Relaxed structures from a DFT study of an O vacancy near the interface of amorphous SiO2 on amorphous InGaZnO4

They can include metastable forms and reference structures, such as a clean host or a free molecule. Learned potentials proposed many of the starting structures, and made any amorphous part.

A periodic cell (Ga20In20O149Si35Zn20), relaxed in r2SCAN:
244
Lattice="11 0 0 0 11 0 0 0 26.3236" pbc="T T T"
O 7.589 10.003 0.133
Si 9.291 10.069 0.084
O 9.778 0.539 0.371
O 6.749 1.918 0.426
O 4.653 3.776 0.547
O 1.562 7.535 0.512
Zn 0.485 5.843 0.643
Ga 6.219 0.19 0.682
Zn 8.851 2.118 0.681
O 2.028 2.596 0.716
O 2.041 10.487 0.811
In 5.404 5.816 0.888
O 9.565 6.009 1.039
O 6.662 7.465 1.137
O 9.958 9.049 1.183
In 8.638 7.554 1.93
Ga 0.905 8.77 1.899
Zn 2.972 3.922 1.966
In 1.867 1.058 2.189
O 9.03 3.244 2.225
O 1.061 4.782 2.248
O 6.019 10.772 2.444
O 4.297 5.438 2.648
Zn 4.584 9.401 2.717
O 2.692 8.496 2.834
Ga 10.674 3.66 2.886
O 10.945 7.518 3.092
O 0.705 10.285 3.139
O 5.983 2.87 3.155
O 0.437 2.06 3.348
O 3.482 10.967 3.318
O 3.125 2.569 3.418
Zn 7.837 2.521 3.517
Zn 3.643 7.015 3.726
O 8.141 8.563 3.682
Ga 5.539 4.543 3.77
Zn 7.375 10.307 3.831
O 7.006 5.654 3.916
Zn 0.776 5.953 3.942
In 5.016 1.23 3.986
O 8.535 0.832 4.229
Ga 2.219 9.887 4.156
O 5.117 8.233 4.254
O 10.338 4.568 4.522
In 10.621 0.636 4.657
In 9.942 8.216 4.8
O 2.416 6.17 4.937
Zn 6.815 7.427 4.879
Ga 2.541 2.24 5.152
O 6.135 10.902 5.25
O 1.738 0.588 5.387
O 4.754 4.606 5.437
In 8.375 4.967 5.399
O 7.28 3.162 5.564
O 2.634 9.037 5.701
O 10.576 9.869 5.778
O 4.246 1.918 5.898
O 8.584 6.988 5.867
Zn 5.011 9.328 5.959
O 0.186 7.024 6.097
O 10.09 1.883 6.307
O 1.854 3.587 6.259
Zn 10.856 3.676 6.335
Ga 3.148 5.004 6.28
In 7.908 1.245 6.353
Ga 1.891 7.549 6.511
Ga 5.616 3.516 6.717
O 6.196 7.948 6.933
In 1.973 10.506 7.246
O 9.435 4.791 7.294
O 3.012 6.409 7.443
Ga 9.996 6.643 7.503
O 8.147 10.504 7.458
Ga 4.492 0.977 7.645
O 6.122 1.838 7.597
O 6.585 4.918 7.638
Zn 10.02 9.846 7.65
O 4.234 10.156 7.56
O 3.993 3.92 7.891
Ga 7.503 8.828 7.878
O 2.732 1.28 8.183
O 1.563 8.634 8.175
Zn 10.347 1.677 8.339
Zn 5.643 6.607 8.35
O 9.206 8.136 8.292
O 8.475 2.228 8.443
Ga 2.384 3.05 8.438
O 0.304 0.014 8.465
Ga 7.946 4.035 8.595
O 0.546 3.267 8.731
O 0.35 6.168 8.775
Ga 6.807 1.47 9.396
In 2.273 6.971 9.397
O 4.344 7.629 9.482
O 6.828 9.084 9.591
O 5.02 0.718 9.672
Ga 10.761 4.686 9.653
In 4.747 9.614 9.721
Zn 4.827 4.112 9.833
O 6.609 3.302 9.914
O 8.927 4.901 9.924
Zn 0.917 9.651 9.975
O 3.116 3.043 10.234
O 6.262 6.09 10.419
O 3.461 5.563 10.574
O 2.834 10.12 10.722
O 7.661 0.694 10.833
O 10.302 10.325 10.845
In 8.351 9.626 10.885
In 3.134 1.129 10.957
O 1.373 8.006 11.085
Ga 7.909 5.84 11.214
O 0.516 4.973 11.32
Ga 4.763 6.73 11.309
O 9.759 2.518 11.408
Zn 2.346 4.269 11.522
O 8.955 7.287 11.659
Ga 10.566 0.896 11.81
In 7.727 2.653 11.798
O 1.263 1.601 11.949
O 4.75 8.497 12.027
O 5.699 2.5 12.335
In 0.129 6.904 12.347
Zn 10.553 3.837 12.611
O 7.604 4.635 12.579
In 2.688 8.931 12.71
O 7.567 9.47 12.811
O 3.591 1.101 13.039
O 4.557 5.715 13.069
O 9.917 0.056 13.395
O 2.177 6.863 13.381
Si 5.095 1.526 13.52
O 2.441 4.163 13.451
Zn 8.504 7.891 13.541
Ga 5.748 9.19 13.51
O 5.919 0.124 13.644
Zn 7.9 0.198 13.703
O 10.243 5.497 13.66
O 10.397 8.393 13.686
O 1.363 10.167 13.736
In 5.945 4.211 13.881
Si 3.103 5.619 13.886
In 1.889 2.025 13.977
O 8.201 2.089 13.994
O 10.842 2.681 14.136
Si 10.83 9.89 14.126
O 6.637 7.746 14.38
O 4.069 9.206 14.491
O 5.081 2.523 14.766
Si 9.446 2.539 14.962
Si 9.742 5.441 15.197
O 8.641 6.642 15.407
O 9.055 4.016 15.518
O 6.341 5.291 15.521
O 3.398 5.64 15.479
Si 6.987 6.723 15.607
O 10.382 10.034 15.693
O 2.096 2.02 15.96
Si 4.047 9.679 16.059
O 9.705 1.548 16.211
O 0.001 5.644 16.174
O 5.388 10.558 16.262
O 2.746 10.524 16.48
O 7.904 10.739 16.453
Si 9.507 0.003 16.641
O 4.407 3.735 17.035
Si 3.579 5.098 17
O 6.625 7.399 17.026
Si 2.476 1.006 17.124
O 4.187 8.442 17.076
Si 6.518 0.166 17.219
O 6.323 1.767 17.345
O 2.087 4.894 17.625
Si 0.577 5.476 17.661
Si 4.984 2.521 17.899
Si 5.233 7.491 17.856
O 3.802 1.418 17.985
O 4.428 6.101 17.959
O 1.283 0.92 18.215
O 9.932 10.753 18.171
O 0.606 6.981 18.277
O 10.601 4.534 18.565
O 6.474 10.535 18.712
Si 10.942 0.674 19.049
O 10.108 2.035 19.329
O 5.718 8.077 19.297
O 5.415 3.096 19.362
O 2.653 8.097 19.612
Si 1.221 7.343 19.712
Si 10.397 3.535 19.823
Si 5.876 9.598 19.877
O 4.361 9.977 20.332
O 0.303 10.957 20.444
O 3.204 3.886 20.501
O 1.461 5.957 20.489
O 0.225 8.317 20.535
Si 4.803 3.83 20.646
O 0.74 3.454 20.706
O 9.221 4.038 20.844
O 5.268 5.376 20.819
Si 3.379 8.818 20.877
Si 1.859 4.525 21.088
O 6.747 9.731 21.226
Si 0.646 9.668 21.341
O 2.218 9.551 21.731
O 4.142 7.674 21.757
O 5.199 3.021 21.98
Si 5.072 6.385 22.067
Si 8.994 3.859 22.438
O 6.572 6.839 22.43
O 7.735 2.894 22.72
O 1.95 4.77 22.675
O 10.861 9.772 22.73
O 8.969 7.95 22.843
Si 6.776 10.303 22.759
O 6.119 0.779 22.883
Si 6.228 2.375 23.029
O 8.359 10.521 23.072
O 10.357 3.352 23.158
O 8.645 5.313 23.158
O 4.411 5.55 23.323
Si 7.931 6.796 23.26
Si 9.464 9.402 23.406
O 6.097 9.291 23.8
Si 2.934 5.12 23.89
O 5.781 2.837 24.523
Si 10.827 3.416 24.74
O 2.408 6.442 24.678
O 2.914 3.763 24.799
O 7.641 6.899 24.86
O 9.685 9.366 24.998
O 2.671 1.008 25.063
O 2.782 9.167 25.065
O 0.025 4.981 25.236
Si 2.012 2.507 25.401
O 9.37 3.145 25.478
In 6.249 8.427 25.613
In 8.788 5.212 25.66
Si 2.757 7.657 25.694
Si 3.039 10.593 25.851
Si 5.963 3.217 26.085
O 4.317 7.366 26.187
O 6.904 4.551 26.27
O 4.65 10.534 26.27

A periodic cell (Ga20In20O149Si35Zn20, charge +2), relaxed in r2SCAN:
244
Lattice="11 0 0 0 11 0 0 0 26.3236" pbc="T T T"
O 9.907 0.705 0.013
In 8.018 5.441 0.029
O 4.336 7.555 0.185
O 7.801 9.981 0.231
O 4.55 2.448 0.315
O 6.189 4.484 0.253
O 7.028 1.863 0.37
Zn 9.036 2.276 0.415
Zn 0.403 5.892 0.409
O 1.535 7.581 0.556
Ga 6.412 0.164 0.705
O 2.04 2.65 0.74
O 9.587 6.249 0.944
O 6.957 7.327 0.901
O 2.899 10.629 1.047
O 10.184 9.3 1.154
In 5.328 6.151 1.427
In 8.827 7.87 1.865
O 8.836 3.436 1.978
Ga 0.833 8.717 2.036
In 1.901 1.103 2.239
Zn 2.414 4.023 2.239
O 0.712 4.912 2.2
O 5.858 10.77 2.387
Zn 4.213 9.587 2.525
O 3.833 5.321 2.603
Ga 10.421 3.712 2.846
O 2.498 8.533 2.938
O 0.211 2.086 3.121
O 5.757 2.801 3.056
O 0.711 10.418 3.057
O 6.422 5.674 3.241
O 10.734 7.617 3.18
Zn 7.662 2.63 3.284
O 2.91 2.642 3.533
O 8.011 8.698 3.53
O 3.392 0.022 3.611
Ga 5.141 4.401 3.694
Zn 7.293 10.419 3.746
Zn 3.411 7.072 3.861
Zn 0.493 5.982 4.006
O 8.398 0.992 4.069
In 5.002 1.189 4.088
O 4.925 8.28 4.143
Zn 6.596 7.365 4.316
Ga 2.04 9.973 4.294
In 10.48 0.719 4.549
O 10.114 4.539 4.521
In 9.617 8.188 4.922
O 2.184 6.122 4.951
Ga 2.462 2.19 5.275
O 6.163 10.89 5.289
O 7.083 3.181 5.426
O 4.634 4.653 5.433
O 8.1 6.872 5.396
O 1.537 0.603 5.47
In 8.178 4.902 5.596
O 10.277 9.94 5.636
O 2.409 9.004 5.758
O 4.193 1.931 5.933
Zn 5.05 9.269 5.965
O 10.949 7.014 6.137
O 9.947 1.916 6.243
In 7.817 1.269 6.295
O 1.751 3.57 6.322
Zn 10.763 3.686 6.323
Ga 3.018 5.009 6.307
Ga 1.675 7.536 6.57
Ga 5.488 3.524 6.73
O 6.123 8.005 7.065
O 9.405 4.848 7.317
In 1.965 10.477 7.344
O 2.835 6.412 7.444
O 4.176 10.14 7.517
O 6.084 1.87 7.579
O 6.6 4.899 7.567
Zn 9.944 9.916 7.573
O 8.063 10.605 7.557
Ga 4.486 0.943 7.707
Ga 10.053 6.59 7.735
O 3.927 3.955 7.893
Ga 7.422 8.917 7.941
O 9.13 8.135 8.053
O 2.715 1.283 8.188
O 1.422 8.599 8.239
Zn 10.283 1.674 8.312
O 0.235 0.017 8.425
O 8.44 2.273 8.428
Zn 5.712 6.63 8.415
Ga 2.336 3.041 8.473
Ga 7.88 4.045 8.673
O 0.496 3.225 8.77
O 0.357 6.102 8.921
Ga 6.823 1.472 9.376
In 2.288 6.963 9.451
O 4.33 7.615 9.498
O 5.038 0.688 9.643
O 6.86 9.088 9.695
Ga 10.746 4.582 9.783
In 4.766 9.586 9.798
O 6.567 3.305 9.917
Zn 4.79 4.085 9.882
O 8.92 4.934 9.931
Zn 0.88 9.626 10.028
O 3.099 3.02 10.243
O 6.304 6.12 10.408
O 3.488 5.535 10.599
O 2.828 10.117 10.704
O 7.668 0.734 10.829
O 10.315 10.378 10.871
In 3.113 1.115 10.994
In 8.358 9.707 10.988
O 1.401 7.999 11.13
Ga 7.931 5.863 11.263
Ga 4.795 6.713 11.332
O 9.771 2.554 11.432
O 0.544 4.946 11.395
Zn 2.37 4.243 11.569
O 8.997 7.298 11.688
Ga 10.587 0.932 11.87
In 7.736 2.627 11.856
O 1.279 1.643 11.988
O 4.795 8.512 12.009
O 5.705 2.507 12.346
In 0.172 6.899 12.402
O 7.619 4.625 12.588
Zn 10.556 3.841 12.688
In 2.731 8.918 12.748
O 7.639 9.502 12.916
O 3.611 1.085 13.052
O 4.613 5.715 13.062
O 9.946 0.069 13.441
O 2.233 6.854 13.414
Si 5.115 1.519 13.528
O 2.505 4.156 13.486
Ga 5.808 9.177 13.516
O 5.952 0.128 13.638
Zn 8.569 7.892 13.58
O 10.261 5.509 13.694
O 10.458 8.409 13.723
O 1.413 10.193 13.715
Zn 7.926 0.196 13.936
In 5.976 4.2 13.921
Si 3.171 5.613 13.904
In 1.932 2.03 14.023
O 8.241 2.115 14.07
Si 10.891 9.911 14.149
O 10.881 2.679 14.181
O 6.675 7.678 14.335
O 4.138 9.154 14.487
O 5.098 2.508 14.78
Si 9.496 2.565 15.032
Si 9.807 5.471 15.247
O 8.705 6.669 15.445
O 3.537 5.614 15.478
O 9.14 4.045 15.597
O 6.434 5.261 15.552
Si 7.045 6.71 15.602
O 10.506 10.071 15.732
O 2.122 2.014 16.004
Si 4.122 9.648 16.049
O 0.102 5.7 16.171
O 5.479 10.514 16.225
O 9.771 1.576 16.278
O 2.821 10.509 16.411
O 7.997 10.748 16.364
Si 9.599 0.018 16.667
Si 3.708 5.064 16.998
O 6.676 7.431 16.992
Si 2.543 0.957 17.114
O 4.533 3.703 17.076
O 4.24 8.44 17.101
Si 6.607 0.133 17.175
O 6.406 1.727 17.35
O 2.207 4.85 17.583
Si 0.728 5.485 17.63
Si 5.059 2.455 17.918
Si 5.303 7.482 17.85
O 3.879 1.352 17.96
O 4.527 6.081 17.962
O 1.38 0.787 18.225
O 9.961 10.763 18.214
O 0.809 6.964 18.287
O 10.764 4.532 18.53
O 6.608 10.469 18.647
Si 0.044 0.622 19.078
O 5.819 8.035 19.294
O 10.308 2.037 19.354
O 5.428 2.957 19.429
O 2.844 8.095 19.623
Si 1.416 7.336 19.719
Si 10.505 3.561 19.778
Si 6.032 9.557 19.837
O 4.554 9.969 20.379
O 3.124 3.734 20.452
O 0.395 8.304 20.515
O 0.393 10.929 20.491
O 9.176 4.045 20.625
O 1.666 5.991 20.563
Si 4.714 3.674 20.669
O 0.653 3.624 20.904
O 5.178 5.216 20.872
Si 3.562 8.804 20.896
O 6.981 9.701 21.132
Si 1.934 4.539 21.17
Si 0.808 9.634 21.349
O 2.385 9.534 21.737
O 4.34 7.652 21.77
O 4.978 2.841 22.041
Si 5.201 6.31 22.052
Si 8.891 3.764 22.161
O 6.795 6.596 22.224
O 7.544 2.966 22.361
Si 6.967 10.234 22.667
O 2.189 4.767 22.751
O 0.031 9.651 22.752
O 6.253 0.684 22.861
Si 6.186 2.284 22.931
O 9.089 7.854 22.898
O 8.539 10.472 23.02
O 10.099 3.207 23.124
O 8.891 5.22 23.136
Si 8.022 6.709 23.228
O 4.611 5.613 23.425
Si 9.611 9.328 23.385
O 6.342 9.12 23.641
Si 3.137 5.164 23.98
Si 9.984 4.288 24.332
O 6.008 2.814 24.458
O 2.618 6.461 24.829
O 7.517 6.742 24.757
O 3.168 3.837 24.943
O 0.147 5.093 24.984
O 9.78 9.304 24.987
O 3.037 1.013 25.132
O 2.884 9.21 25.168
O 8.884 3.771 25.408
In 6.304 8.471 25.539
Si 2.815 7.714 25.842
Si 3.114 2.493 25.854
O 5.111 10.39 25.941
Si 3.455 10.589 25.852
Si 5.968 2.945 26.058
Si 9.462 10.191 26.298

A periodic cell (Ga20In20O149Si35Zn20, charge +1, net moment 1 μB), relaxed in r2SCAN:
244
Lattice="11 0 0 0 11 0 0 0 26.3236" pbc="T T T"
O 4.856 10.19 0.095
Si 9.598 10.204 0.117
O 6.522 4.412 0.182
O 6.969 1.708 0.302
O 4.571 2.631 0.286
O 7.978 10.065 0.407
O 10.179 0.676 0.512
Zn 8.912 2.134 0.616
Zn 0.243 5.911 0.617
O 1.558 7.415 0.55
O 2.041 2.554 0.71
Ga 6.409 0.024 0.794
O 2.128 10.371 0.771
O 9.335 6.185 1.049
O 6.582 7.705 1.056
O 10.286 9.102 1.094
In 5.542 5.933 1.373
In 1.05 0.899 1.639
In 8.575 7.95 1.643
Ga 0.995 8.656 1.981
O 8.886 3.296 2.13
Zn 2.424 3.896 2.201
O 0.719 4.821 2.221
O 3.847 5.331 2.453
O 6.085 10.727 2.537
O 2.708 8.567 2.84
Zn 4.557 9.461 2.754
Ga 10.447 3.674 2.959
O 5.822 2.742 3.106
O 0.668 10.333 3.097
O 0.378 2.099 3.206
O 10.987 7.527 3.152
O 6.371 5.533 3.292
O 3.531 0.067 3.376
Zn 7.682 2.665 3.486
O 8.125 8.647 3.495
Ga 4.919 4.258 3.695
Zn 3.498 6.998 3.702
O 3.211 3.103 3.759
Zn 7.514 10.382 3.881
Zn 0.633 5.917 4.027
In 5.111 1.108 4.118
Ga 2.209 10.079 4.134
O 8.532 0.998 4.184
Zn 6.696 7.238 4.269
O 5.026 8.195 4.256
O 10.221 4.515 4.613
In 10.611 0.701 4.653
In 9.789 8.143 4.763
O 2.319 6.142 4.955
Ga 2.589 2.261 5.248
O 1.689 0.656 5.407
O 8.231 6.875 5.376
O 6.286 10.839 5.363
O 7.22 3.151 5.505
O 4.782 4.698 5.502
O 2.405 9.086 5.65
In 8.241 4.919 5.667
O 10.187 9.92 5.656
O 4.293 1.893 5.961
Zn 5.183 9.212 6.017
O 0.053 7.037 6.129
O 10.085 1.904 6.327
Ga 3.152 5.032 6.322
In 7.938 1.236 6.369
O 1.875 3.582 6.416
Zn 10.868 3.691 6.408
Ga 1.807 7.56 6.479
Ga 5.593 3.512 6.75
O 6.24 7.972 7.131
In 2.054 10.487 7.279
O 9.504 4.863 7.369
O 2.945 6.453 7.43
O 4.25 10.118 7.519
O 6.177 1.852 7.611
O 6.71 4.887 7.6
Zn 10.018 9.873 7.588
Ga 4.57 0.927 7.713
Ga 10.157 6.623 7.712
O 8.128 10.625 7.72
O 4.048 3.95 7.938
Ga 7.516 8.902 8.009
O 2.797 1.267 8.221
O 9.221 8.126 8.156
O 1.521 8.608 8.185
Zn 10.381 1.653 8.368
Ga 2.418 3.044 8.444
O 0.332 10.992 8.405
O 8.537 2.262 8.481
Zn 5.782 6.615 8.454
Ga 7.96 4.026 8.713
O 0.571 3.22 8.802
O 0.437 6.106 8.92
Ga 6.917 1.424 9.391
In 2.341 6.986 9.421
O 4.383 7.619 9.526
O 5.111 0.67 9.656
Ga 10.8 4.597 9.771
O 6.901 9.041 9.752
In 4.817 9.585 9.807
O 6.639 3.274 9.941
Zn 4.856 4.078 9.892
O 8.973 4.935 9.976
Zn 0.936 9.64 9.974
O 3.151 3.029 10.248
O 6.309 6.077 10.432
O 3.508 5.547 10.6
O 2.872 10.117 10.718
O 10.351 10.375 10.83
O 7.715 0.71 10.89
In 3.141 1.12 10.961
In 8.412 9.664 11.015
O 1.417 8.018 11.106
Ga 7.949 5.864 11.275
Ga 4.802 6.717 11.344
O 9.786 2.564 11.424
O 0.575 4.955 11.398
Zn 2.403 4.253 11.558
O 8.989 7.322 11.69
Ga 10.593 0.934 11.823
In 7.748 2.65 11.85
O 1.291 1.633 11.96
O 4.797 8.506 12.046
O 5.714 2.512 12.354
In 0.183 6.909 12.369
O 7.615 4.641 12.61
Zn 10.583 3.845 12.671
In 2.725 8.943 12.736
O 7.632 9.487 12.934
O 3.616 1.092 13.036
O 4.606 5.72 13.082
O 9.944 0.073 13.39
O 2.223 6.868 13.4
Si 5.115 1.524 13.528
O 2.496 4.165 13.485
Ga 5.789 9.185 13.548
O 10.222 5.524 13.65
Zn 8.561 7.884 13.603
O 5.942 0.128 13.653
O 10.458 8.412 13.69
O 1.403 10.206 13.739
Zn 7.92 0.214 13.84
In 5.968 4.206 13.926
Si 3.152 5.626 13.904
In 1.926 2.018 13.991
O 8.235 2.115 14.043
Si 10.869 9.916 14.124
O 10.88 2.684 14.173
O 6.645 7.698 14.38
O 4.101 9.197 14.513
O 5.101 2.51 14.784
Si 9.486 2.564 15.006
Si 9.783 5.471 15.204
O 8.681 6.669 15.436
O 3.485 5.656 15.486
O 9.121 4.045 15.564
O 6.409 5.266 15.568
Si 7.019 6.715 15.627
O 10.41 10.054 15.688
O 2.149 2.028 15.966
O 0.093 5.701 16.103
Si 4.072 9.672 16.081
O 9.735 1.561 16.244
O 5.414 10.554 16.276
O 7.926 10.755 16.425
O 2.772 10.52 16.494
Si 9.532 0.009 16.643
O 4.454 3.724 17.043
Si 3.647 5.097 17.002
O 6.66 7.418 17.033
Si 2.505 1.006 17.129
O 4.216 8.439 17.103
Si 6.546 0.157 17.231
O 6.352 1.755 17.386
O 2.147 4.913 17.602
Si 0.642 5.489 17.596
Si 5.008 2.512 17.924
Si 5.272 7.486 17.869
O 3.822 1.413 18.007
O 4.492 6.086 17.976
O 1.291 0.93 18.194
O 9.941 10.746 18.173
O 0.626 6.96 18.273
O 10.66 4.507 18.43
O 6.521 10.501 18.715
Si 10.944 0.703 19.022
O 10.101 2.06 19.276
O 5.748 8.051 19.321
O 5.413 3.097 19.393
O 2.64 8.089 19.588
Si 10.413 3.568 19.716
Si 1.199 7.354 19.712
Si 5.902 9.576 19.88
O 4.383 9.962 20.317
O 0.306 0.03 20.435
O 3.184 4.044 20.399
O 0.195 8.382 20.452
Si 4.763 3.874 20.631
O 9.207 4.165 20.636
O 1.379 6.025 20.612
O 0.719 3.493 20.659
Si 3.36 8.829 20.841
O 5.337 5.38 20.86
Si 1.83 4.557 21.086
O 6.767 9.7 21.236
Si 0.635 9.71 21.277
O 4.06 7.666 21.744
O 2.202 9.584 21.68
O 5.017 3.039 21.998
Si 5.047 6.428 22.053
Si 8.852 3.985 22.195
O 7.635 2.945 22.346
O 6.481 7.052 22.432
O 6.086 0.804 22.738
O 2.002 4.623 22.692
O 10.832 9.783 22.651
Si 6.771 10.341 22.735
Si 6.209 2.395 22.861
O 8.46 5.395 22.917
O 10.161 3.492 23.028
O 8.915 8.016 23.064
O 8.342 10.593 23.082
O 4.417 5.589 23.326
Si 7.832 6.843 23.255
Si 9.473 9.504 23.415
Si 2.982 5.044 23.886
O 6.091 9.429 23.867
O 6.022 2.853 24.412
Si 10.451 3.597 24.623
O 2.341 6.302 24.698
O 3.063 3.699 24.825
O 7.419 6.786 24.844
O 9.883 9.68 24.964
O 2.966 8.989 25.128
O 3.143 0.896 25.229
O 10.665 5.097 25.227
O 8.99 3.226 25.344
In 5.9 8.292 25.494
Si 3.148 2.432 25.84
Si 2.757 7.463 25.752
In 8.425 5.216 25.852
Si 3.256 10.402 25.936
Si 6.044 2.926 26.012
O 4.284 7.084 26.244

A periodic cell (Ga20In20O149Si35Zn20), relaxed in r2SCAN:
244
Lattice="11 0 0 0 11 0 0 0 26.3236" pbc="T T T"
Si 9.371 10.219 0.039
O 9.788 0.743 0.103
O 4.772 10.253 0.081
O 4.468 2.327 0.195
O 6.042 4.4 0.224
O 7.705 9.991 0.209
O 6.946 1.81 0.283
In 7.792 5.488 0.37
Zn 8.927 2.317 0.524
Zn 0.306 5.907 0.478
O 1.512 7.548 0.484
O 1.908 2.497 0.604
Ga 6.324 0.137 0.712
O 2.114 10.441 0.828
In 4.18 5.414 0.911
O 9.521 6.183 1.135
O 6.954 7.356 1.124
O 10.117 9.332 1.205
Ga 0.989 8.885 1.88
Zn 2.441 3.983 1.976
In 8.811 7.88 2.008
O 8.811 3.46 2.099
In 1.772 1.099 2.183
O 0.746 4.899 2.216
O 6.049 10.908 2.488
Zn 4.574 9.54 2.703
O 4.725 5.954 2.816
Ga 10.431 3.779 2.908
O 2.699 8.618 2.858
O 5.923 3.053 3.128
O 10.931 7.699 3.138
O 0.186 2.124 3.156
O 0.731 10.417 3.157
O 3.485 0.111 3.309
O 2.91 2.695 3.397
Zn 7.77 2.629 3.506
Ga 5.655 4.765 3.792
Zn 3.69 7.196 3.816
O 8.185 8.731 3.8
Zn 0.717 6.058 3.92
Zn 7.363 10.442 3.906
In 5.007 1.387 3.957
O 7.173 5.778 4.075
O 8.533 0.983 4.219
Ga 2.238 10.021 4.175
O 5.156 8.478 4.299
O 10.271 4.659 4.575
In 10.612 0.762 4.658
O 2.383 6.278 4.907
Zn 6.821 7.55 4.877
In 9.97 8.334 4.915
Ga 2.541 2.363 5.176
O 6.141 0.113 5.285
O 1.724 0.723 5.379
O 4.784 4.729 5.45
O 7.266 3.251 5.566
In 8.36 5.093 5.607
O 2.603 9.154 5.715
O 10.633 10.011 5.838
O 4.251 2.05 5.875
Zn 5.066 9.486 5.98
O 8.627 7.156 6.059
Ga 3.157 5.123 6.234
O 0.207 7.114 6.163
O 10.101 1.994 6.321
O 1.869 3.709 6.284
In 7.895 1.349 6.356
Zn 10.871 3.787 6.352
Ga 1.908 7.655 6.53
Ga 5.615 3.605 6.712
O 6.194 8.02 6.926
In 1.935 10.609 7.24
O 9.496 4.888 7.402
O 3.024 6.495 7.431
O 8.136 10.559 7.398
Ga 4.498 1.064 7.63
O 6.114 1.932 7.619
O 6.651 4.99 7.637
Ga 10.02 6.784 7.588
O 4.236 10.246 7.553
Zn 10.006 10 7.701
Ga 7.541 8.867 7.848
O 4.029 4.013 7.913
O 2.743 1.375 8.138
O 1.605 8.727 8.211
Zn 10.368 1.786 8.348
Zn 5.676 6.67 8.345
O 8.479 2.28 8.448
Ga 2.417 3.142 8.441
O 9.249 8.284 8.427
O 0.321 0.126 8.513
O 0.583 3.354 8.742
Ga 7.953 4.078 8.654
O 0.362 6.28 8.852
Ga 6.807 1.507 9.408
In 2.312 7.028 9.408
O 4.378 7.663 9.487
O 6.827 9.129 9.552
O 5.025 0.767 9.674
Ga 10.779 4.757 9.66
In 4.756 9.66 9.68
Zn 4.846 4.157 9.838
O 6.623 3.34 9.942
O 8.951 4.902 9.99
Zn 0.958 9.676 9.987
O 3.146 3.071 10.241
O 6.296 6.121 10.436
O 3.479 5.601 10.58
O 2.87 10.148 10.72
O 7.69 0.703 10.815
In 8.384 9.603 10.829
O 10.333 10.31 10.855
In 3.172 1.157 10.966
O 1.421 8.028 11.124
O 0.545 4.981 11.334
Ga 7.928 5.853 11.258
Ga 4.791 6.751 11.316
O 9.792 2.505 11.42
Zn 2.374 4.293 11.525
O 8.992 7.294 11.665
Ga 10.598 0.882 11.808
In 7.763 2.659 11.805
O 1.293 1.597 11.957
O 4.769 8.497 12.05
O 5.74 2.466 12.349
In 0.167 6.898 12.359
Zn 10.604 3.816 12.616
O 7.614 4.632 12.603
In 2.722 8.931 12.724
O 7.583 9.469 12.76
O 3.627 1.082 13.05
O 4.584 5.701 13.066
O 9.955 0.046 13.402
O 2.204 6.848 13.411
Si 5.131 1.504 13.537
O 2.469 4.146 13.453
Zn 8.544 7.921 13.528
Ga 5.782 9.178 13.518
Zn 7.933 0.191 13.63
O 10.25 5.478 13.649
O 5.951 0.102 13.692
O 10.435 8.384 13.7
O 1.401 10.168 13.754
In 5.962 4.199 13.891
Si 3.136 5.6 13.889
In 1.917 1.999 13.98
O 8.231 2.068 13.991
Si 10.867 9.883 14.136
O 10.872 2.66 14.157
O 6.714 7.751 14.383
O 4.107 9.164 14.515
O 5.111 2.509 14.777
Si 9.469 2.508 14.971
Si 9.771 5.407 15.191
O 8.694 6.616 15.446
O 9.078 3.987 15.525
O 6.373 5.294 15.519
O 3.463 5.591 15.476
Si 7.042 6.715 15.61
O 10.417 10.016 15.702
O 2.119 1.962 15.964
O 0.064 5.576 16.137
Si 4.071 9.616 16.085
O 9.7 1.511 16.224
O 5.414 10.482 16.318
O 2.763 10.457 16.497
O 7.935 10.66 16.518
Si 9.53 10.962 16.659
O 4.47 3.667 17.037
Si 3.652 5.035 16.988
O 6.659 7.397 17.022
Si 2.497 0.945 17.123
O 4.19 8.37 17.098
Si 6.549 0.084 17.271
O 6.362 1.689 17.383
O 2.156 4.832 17.602
Si 0.648 5.4 17.615
Si 5.013 2.442 17.903
Si 5.267 7.433 17.854
O 3.826 1.348 17.978
O 4.501 6.024 17.957
O 1.316 0.881 18.231
O 9.979 10.694 18.183
O 0.649 6.89 18.258
O 10.698 4.426 18.514
O 6.489 10.468 18.775
Si 10.982 0.609 19.065
O 10.13 1.963 19.346
O 5.742 7.989 19.31
O 5.393 2.993 19.389
Si 1.212 7.259 19.709
O 2.683 7.936 19.651
Si 10.432 3.472 19.781
Si 5.883 9.499 19.911
O 3.115 3.884 20.37
O 4.359 9.866 20.353
O 0.213 8.286 20.454
O 0.355 10.912 20.469
Si 4.691 3.714 20.63
O 1.332 5.899 20.562
O 9.201 4.046 20.712
O 0.671 3.397 20.807
O 5.25 5.214 20.875
Si 3.398 8.69 20.902
Si 1.818 4.471 21.106
Si 0.655 9.585 21.328
O 6.731 9.579 21.278
O 2.216 9.407 21.742
O 4.204 7.57 21.781
O 4.897 2.813 21.965
Si 5.114 6.267 22.09
Si 8.814 3.745 22.23
O 7.475 2.9 22.289
O 6.659 6.653 22.375
O 2.027 4.664 22.683
O 10.839 9.632 22.697
Si 6.773 10.169 22.804
O 6.104 0.656 22.857
Si 6.097 2.256 22.877
O 8.961 7.815 23.054
O 8.36 10.413 23.077
O 8.73 5.188 23.203
O 9.966 3.205 23.259
O 4.462 5.48 23.373
Si 7.889 6.672 23.387
Si 9.475 9.316 23.454
Si 2.98 5.039 23.909
O 6.148 9.179 23.895
O 5.932 2.824 24.378
Si 9.799 4.304 24.47
O 2.43 6.359 24.688
O 3.037 3.662 24.791
O 7.4 6.663 24.907
O 10.997 5.112 25.046
O 2.817 9.102 25.036
O 9.767 9.388 25.027
O 2.971 0.854 25.088
O 8.706 3.841 25.558
Si 2.73 7.608 25.691
Si 3.015 2.353 25.759
In 6.181 8.312 25.757
Si 3.167 10.44 25.907
Si 5.892 2.887 25.984
O 4.259 7.341 26.265
